Relaxed crystal structures

Cu3Al (Pmmn), relaxed in r2SCAN+rVV10:
{"group": "Pmmn", "origin": 2, "cell": {"a": 4.176, "b": 5.102, "c": 4.477}, "sites": [["Cu", "2a", 0.25, 0.25, 0.1663], ["Cu", "4e", 0.25, 0.0009, 0.6626], ["Al", "2b", 0.25, 0.75, 0.1631]]}

Cu3As (P63cm), relaxed in r2SCAN+rVV10:
{"group": "P6_3cm", "cell": {"a": 7.003, "c": 7.429}, "sites": [["Cu", "2a", 0, 0, 0.3213], ["Cu", "4b", "1/3", "2/3", 0.1125], ["Cu", "6c", 0.2727, 0, 0.061], ["Cu", "6c", 0.3662, 0, 0.4001], ["As", "6c", 0.3389, 0, 0.7325]]}

LaCu3 (R-3m), relaxed in r2SCAN+rVV10:
{"group": "R-3m", "cell": {"a": 5.24, "c": 25.133}, "sites": [["La", "3a", 0, 0, 0], ["La", "6c", 0, 0, 0.1462], ["Cu", "3b", 0, 0, 0.5], ["Cu", "6c", 0, 0, 0.3301], ["Cu", "18h", 0.4944, 0.5056, 0.0793]]}

AcCu3 (Pnma), relaxed in r2SCAN+rVV10:
{"group": "Pnma", "cell": {"a": 7.522, "b": 6.818, "c": 5.749}, "sites": [["Ac", "4c", 0.0408, 0.25, 0.128], ["Cu", "4c", 0.3654, 0.25, 0.8389], ["Cu", "8d", 0.1534, 0.0657, 0.5793]]}

AcCu3 (R-3m), relaxed in r2SCAN+rVV10:
{"group": "R-3m", "cell": {"a": 4.205, "c": 15.351}, "sites": [["Ac", "3a", 0, 0, 0], ["Cu", "3b", 0, 0, 0.5], ["Cu", "6c", 0, 0, 0.1955]]}

AcCu3 (P-3), relaxed in r2SCAN+rVV10:
{"group": "P-3", "cell": {"a": 4.253, "c": 10.629}, "sites": [["Ac", "2d", "1/3", "2/3", 0.348], ["Cu", "6g", 0.3348, 0.0063, 0.1004]]}

AcCu (P63/mmc), relaxed in r2SCAN+rVV10:
{"group": "P6_3/mmc", "cell": {"a": 4.318, "c": 14.826}, "sites": [["Ac", "4f", "1/3", "2/3", 0.1197], ["Cu", "2b", 0, 0, 0.25], ["Cu", "2d", "1/3", "2/3", 0.75]]}

LaCu3 (Immm), relaxed in r2SCAN+rVV10:
{"group": "Immm", "cell": {"a": 5.166, "b": 19.286, "c": 4.102}, "sites": [["La", "2a", 0, 0, 0], ["La", "4h", 0, 0.2737, 0.5], ["Cu", "2d", 0.5, 0, 0.5], ["Cu", "4h", 0, 0.4259, 0.5], ["Cu", "4g", 0, 0.1494, 0], ["Cu", "8n", 0.2479, 0.3859, 0]]}

AcCu3 (Immm), relaxed in r2SCAN+rVV10:
{"group": "Immm", "cell": {"a": 5.424, "b": 19.941, "c": 4.046}, "sites": [["Ac", "2a", 0, 0, 0], ["Ac", "4h", 0, 0.2781, 0.5], ["Cu", "2d", 0.5, 0, 0.5], ["Cu", "4h", 0, 0.4285, 0.5], ["Cu", "4g", 0, 0.1492, 0], ["Cu", "8n", 0.2476, 0.388, 0]]}

LaCu3 (Cmcm), relaxed in r2SCAN+rVV10:
{"group": "Cmcm", "cell": {"a": 4.024, "b": 52.888, "c": 5.186}, "sites": [["La", "4c", 0, 0.4582, 0.25], ["La", "4c", 0, 0.6255, 0.25], ["La", "4c", 0, 0.2931, 0.25], ["La", "4c", 0, 0.2272, 0.25], ["Cu", "4a", 0, 0, 0], ["Cu", "4c", 0, 0.514, 0.25], ["Cu", "4c", 0, 0.0417, 0.25], ["Cu", "4c", 0, 0.5696, 0.25], ["Cu", "8f", 0, 0.0834, 0.0003], ["Cu", "4c", 0, 0.4025, 0.25], ["Cu", "4c", 0, 0.875, 0.25], ["Cu", "4c", 0, 0.3477, 0.25], ["Cu", "8f", 0, 0.1674, -0.0008], ["Cu", "4c", 0, 0.6811, 0.25]]}

LaCu3 (P21/m), relaxed in r2SCAN+rVV10:
{"group": "P2_1/m", "cell": {"a": 4.029, "b": 5.216, "c": 26.32, "beta": 90.51}, "sites": [["La", "2e", 0.0434, 0.25, 0.4503], ["La", "2e", 0.4985, 0.25, 0.2517], ["La", "2e", 0.4991, 0.25, 0.9162], ["La", "2e", 0.509, 0.25, 0.5825], ["Cu", "2a", 0, 0, 0], ["Cu", "2e", 0.0039, 0.25, 0.0836], ["Cu", "2e", 0.4824, 0.25, 0.6944], ["Cu", "2e", 0.4897, 0.25, 0.8048], ["Cu", "2e", 0.5013, 0.25, 0.028], ["Cu", "2e", 0.5071, 0.25, 0.1394], ["Cu", "2e", 0.5247, 0.25, 0.3616], ["Cu", "2e", 0.988, 0.25, 0.7498], ["Cu", "4f", 0.0075, 0.001, 0.1672], ["Cu", "4f", 0.0176, 0.5029, 0.3347]]}

LaCu3 (Cmcm), relaxed in r2SCAN:
{"group": "Cmcm", "cell": {"a": 4.041, "b": 53.35, "c": 5.218}, "sites": [["La", "4c", 0, 0.4584, 0.25], ["La", "4c", 0, 0.6249, 0.25], ["La", "4c", 0, 0.2943, 0.25], ["La", "4c", 0, 0.2267, 0.25], ["Cu", "4a", 0, 0, 0], ["Cu", "4c", 0, 0.5139, 0.25], ["Cu", "4c", 0, 0.0415, 0.25], ["Cu", "4c", 0, 0.5693, 0.25], ["Cu", "8f", 0, 0.0831, 0.0004], ["Cu", "4c", 0, 0.4029, 0.25], ["Cu", "4c", 0, 0.8755, 0.25], ["Cu", "4c", 0, 0.3485, 0.25], ["Cu", "8f", 0, 0.1666, -0.0006], ["Cu", "4c", 0, 0.6804, 0.25]]}

LaCu3 (Pmma), relaxed in r2SCAN+rVV10:
{"group": "Pmma", "cell": {"a": 5.062, "b": 3.996, "c": 6.877}, "sites": [["La", "2e", 0.25, 0, 0.3315], ["Cu", "2b", 0, 0.5, 0], ["Cu", "2e", 0.25, 0, 0.8969], ["Cu", "2f", 0.25, 0.5, 0.6797]]}
